Relaxed structures from a DFT study of CO adsorbed on Ru(0001), with a quarter layer of O in hcp hollows (2×2)

They can include metastable forms and reference structures, such as a clean host or a free molecule. Learned potentials proposed many of the starting structures, and made any amorphous part.

A slab (CO5Ru64), relaxed in r2SCAN+rVV10 with the first 32 atoms held:
70
Lattice="10.788 0 0 -5.394 9.3427 0 0 0 24" pbc="T T F"
Ru 0 1.557 5
Ru 2.697 1.557 5
Ru 5.394 1.557 5
Ru 8.091 1.557 5
Ru -1.349 3.893 5
Ru 1.349 3.893 5
Ru 4.045 3.893 5
Ru 6.743 3.893 5
Ru -2.697 6.229 5
Ru 0 6.229 5
Ru 2.697 6.229 5
Ru 5.394 6.229 5
Ru -4.045 8.564 5
Ru -1.349 8.564 5
Ru 1.349 8.564 5
Ru 4.045 8.564 5
Ru 1.349 0.779 7.126
Ru 4.045 0.779 7.126
Ru 6.743 0.779 7.126
Ru 9.44 0.779 7.126
Ru 0 3.114 7.126
Ru 2.697 3.114 7.126
Ru 5.394 3.114 7.126
Ru 8.091 3.114 7.126
Ru -1.349 5.45 7.126
Ru 1.349 5.45 7.126
Ru 4.045 5.45 7.126
Ru 6.743 5.45 7.126
Ru -2.697 7.786 7.126
Ru 0 7.786 7.126
Ru 2.697 7.786 7.126
Ru 5.394 7.786 7.126
Ru 0.004 1.558 9.213
Ru 5.396 1.556 9.215
Ru -1.319 3.903 9.25
Ru -2.693 6.227 9.224
Ru 0.006 6.198 9.249
Ru 2.699 6.225 9.213
Ru 2.693 1.53 9.277
Ru 8.093 1.529 9.265
Ru 1.316 3.912 9.279
Ru 4.068 3.91 9.277
Ru 6.715 3.906 9.265
Ru 5.406 6.197 9.271
Ru -4.012 8.57 9.271
Ru -1.373 8.582 9.265
Ru 1.374 8.577 9.265
Ru 4.022 8.578 9.263
Ru 2.729 3.096 11.317
Ru 8.109 3.114 11.259
Ru -1.283 5.412 11.342
Ru 0.009 7.77 11.259
Ru 5.398 7.784 11.261
Ru 1.429 0.712 11.364
Ru 3.972 0.733 11.361
Ru 6.828 0.73 11.357
Ru 9.366 0.73 11.357
Ru -0.02 3.153 11.434
Ru 5.397 3.2 11.36
Ru 1.305 5.449 11.434
Ru 4.144 5.414 11.364
Ru 6.676 5.395 11.36
Ru -2.683 7.871 11.36
Ru 2.703 7.874 11.357
O -0.012 1.437 12.53
O 5.402 1.553 12.489
O -2.689 6.224 12.489
O 2.795 6.299 12.53
C 1.286 3.929 12.807
O 1.683 3.7 13.898

A slab (CO5Ru64), relaxed in rev-vdW-DF2 with the first 32 atoms held:
70
Lattice="10.8452 0 0 -5.4226 9.3922 0 0 0 24.1272" pbc="T T F"
Ru 0 1.565 5.027
Ru 2.711 1.565 5.027
Ru 5.423 1.565 5.027
Ru 8.134 1.565 5.027
Ru -1.356 3.914 5.027
Ru 1.356 3.914 5.027
Ru 4.066 3.914 5.027
Ru 6.779 3.914 5.027
Ru -2.711 6.262 5.027
Ru 0 6.262 5.027
Ru 2.711 6.262 5.027
Ru 5.423 6.262 5.027
Ru -4.066 8.609 5.027
Ru -1.356 8.609 5.027
Ru 1.356 8.609 5.027
Ru 4.066 8.609 5.027
Ru 1.356 0.783 7.164
Ru 4.066 0.783 7.164
Ru 6.779 0.783 7.164
Ru 9.49 0.783 7.164
Ru 0 3.131 7.164
Ru 2.711 3.131 7.164
Ru 5.423 3.131 7.164
Ru 8.134 3.131 7.164
Ru -1.356 5.479 7.164
Ru 1.356 5.479 7.164
Ru 4.066 5.479 7.164
Ru 6.779 5.479 7.164
Ru -2.711 7.827 7.164
Ru 0 7.827 7.164
Ru 2.711 7.827 7.164
Ru 5.423 7.827 7.164
Ru 2.718 1.539 9.324
Ru 8.137 1.539 9.324
Ru 0.006 1.562 9.27
Ru 5.429 1.556 9.264
Ru -1.332 3.925 9.324
Ru 1.335 3.928 9.321
Ru 4.092 3.924 9.316
Ru 6.757 3.926 9.314
Ru 0.004 6.228 9.303
Ru 5.426 6.235 9.315
Ru -2.7 6.261 9.264
Ru 2.713 6.261 9.264
Ru -4.04 8.617 9.324
Ru -1.385 8.627 9.298
Ru 1.387 8.623 9.303
Ru 4.044 8.621 9.321
Ru 2.711 3.131 11.328
Ru 8.135 3.13 11.328
Ru 5.423 7.827 11.328
Ru 1.438 0.735 11.421
Ru 3.99 0.749 11.42
Ru 6.866 0.745 11.422
Ru 9.417 0.741 11.422
Ru 0 3.215 11.422
Ru 5.422 3.221 11.415
Ru -1.279 5.423 11.422
Ru 1.287 5.428 11.419
Ru 4.153 5.429 11.416
Ru 6.7 5.435 11.415
Ru 0 7.827 11.425
Ru -2.72 7.91 11.42
Ru 2.722 7.912 11.419
O 0.008 1.561 12.56
O 5.43 1.582 12.553
O -2.722 6.247 12.553
O 2.734 6.248 12.552
C 0.013 7.822 13.323
O 0.017 7.82 14.478

A slab (CO5Ru64), relaxed in vdW-DF2 with the first 32 atoms held:
70
Lattice="11.1785 0 0 -5.5893 9.6809 0 0 0 24.8688" pbc="T T F"
Ru 0 1.613 5.181
Ru 2.795 1.613 5.181
Ru 5.589 1.613 5.181
Ru 8.384 1.613 5.181
Ru -1.398 4.034 5.181
Ru 1.398 4.034 5.181
Ru 4.191 4.034 5.181
Ru 6.987 4.034 5.181
Ru -2.795 6.455 5.181
Ru 0 6.455 5.181
Ru 2.795 6.455 5.181
Ru 5.589 6.455 5.181
Ru -4.191 8.874 5.181
Ru -1.398 8.874 5.181
Ru 1.398 8.874 5.181
Ru 4.191 8.874 5.181
Ru 1.398 0.807 7.384
Ru 4.191 0.807 7.384
Ru 6.987 0.807 7.384
Ru 9.782 0.807 7.384
Ru 0 3.227 7.384
Ru 2.795 3.227 7.384
Ru 5.589 3.227 7.384
Ru 8.384 3.227 7.384
Ru -1.398 5.647 7.384
Ru 1.398 5.647 7.384
Ru 4.191 5.647 7.384
Ru 6.987 5.647 7.384
Ru -2.795 8.068 7.384
Ru 0 8.068 7.384
Ru 2.795 8.068 7.384
Ru 5.589 8.068 7.384
Ru 0.006 1.61 9.545
Ru 5.595 1.603 9.541
Ru -2.782 6.455 9.541
Ru 2.795 6.454 9.541
Ru 2.802 1.582 9.613
Ru 8.386 1.582 9.613
Ru -1.369 4.048 9.613
Ru 4.221 4.046 9.605
Ru 6.961 4.049 9.601
Ru 1.372 4.052 9.609
Ru 0.003 6.42 9.595
Ru 5.593 6.422 9.604
Ru -4.16 8.884 9.613
Ru -1.426 8.891 9.589
Ru 1.429 8.889 9.595
Ru 4.164 8.888 9.609
Ru 2.794 3.227 11.667
Ru 8.385 3.227 11.668
Ru 5.589 8.068 11.667
Ru 1.493 0.752 11.775
Ru 4.1 0.767 11.772
Ru 7.09 0.763 11.775
Ru 9.697 0.758 11.775
Ru 0 3.325 11.775
Ru 5.589 3.334 11.769
Ru -1.307 5.58 11.775
Ru 1.316 5.585 11.772
Ru 4.293 5.589 11.771
Ru 6.894 5.595 11.769
Ru 0 8.068 11.809
Ru -2.806 8.168 11.772
Ru 2.808 8.169 11.772
O 0.009 1.609 12.903
O 5.597 1.63 12.892
O -2.804 6.439 12.892
O 2.818 6.441 12.89
C 0.01 8.063 13.747
O 0.016 8.061 14.902

A slab (CO5Ru64), relaxed in RPBE with the first 32 atoms held:
70
Lattice="10.939 0 0 -5.4695 9.4735 0 0 0 24.336" pbc="T T F"
Ru 0 1.579 5.07
Ru 2.735 1.579 5.07
Ru 5.47 1.579 5.07
Ru 8.204 1.579 5.07
Ru -1.368 3.947 5.07
Ru 1.368 3.947 5.07
Ru 4.102 3.947 5.07
Ru 6.837 3.947 5.07
Ru -2.735 6.316 5.07
Ru 0 6.316 5.07
Ru 2.735 6.316 5.07
Ru 5.469 6.316 5.07
Ru -4.102 8.684 5.07
Ru -1.368 8.684 5.07
Ru 1.368 8.684 5.07
Ru 4.102 8.684 5.07
Ru 1.368 0.79 7.226
Ru 4.102 0.79 7.226
Ru 6.837 0.79 7.226
Ru 9.572 0.79 7.226
Ru 0 3.158 7.226
Ru 2.735 3.158 7.226
Ru 5.469 3.158 7.226
Ru 8.204 3.158 7.226
Ru -1.368 5.526 7.226
Ru 1.368 5.526 7.226
Ru 4.102 5.526 7.226
Ru 6.837 5.526 7.226
Ru -2.735 7.895 7.226
Ru 0 7.895 7.226
Ru 2.735 7.895 7.226
Ru 5.47 7.895 7.226
Ru 0.006 1.575 9.345
Ru 5.476 1.568 9.34
Ru -2.722 6.316 9.34
Ru 2.736 6.315 9.34
Ru 2.742 1.549 9.407
Ru 8.207 1.55 9.407
Ru -1.341 3.96 9.407
Ru 1.344 3.963 9.404
Ru 4.129 3.958 9.397
Ru 6.813 3.961 9.395
Ru 0.003 6.282 9.387
Ru 5.473 6.287 9.397
Ru -4.073 8.692 9.406
Ru -1.396 8.701 9.383
Ru 1.398 8.698 9.387
Ru 4.076 8.696 9.404
Ru 2.734 3.157 11.419
Ru 8.205 3.157 11.419
Ru 5.469 7.895 11.419
Ru 1.45 0.741 11.518
Ru 9.498 0.747 11.518
Ru 4.024 0.755 11.518
Ru 6.925 0.751 11.521
Ru 0 3.243 11.518
Ru 5.469 3.25 11.51
Ru -1.291 5.468 11.52
Ru 1.298 5.473 11.517
Ru 4.19 5.475 11.511
Ru 6.756 5.48 11.509
Ru 0 7.893 11.546
Ru -2.745 7.979 11.518
Ru 2.745 7.981 11.517
O 0.008 1.574 12.669
O 5.477 1.602 12.659
O -2.752 6.297 12.658
O 2.764 6.299 12.657
C 0.003 7.87 13.447
O 0.004 7.854 14.608
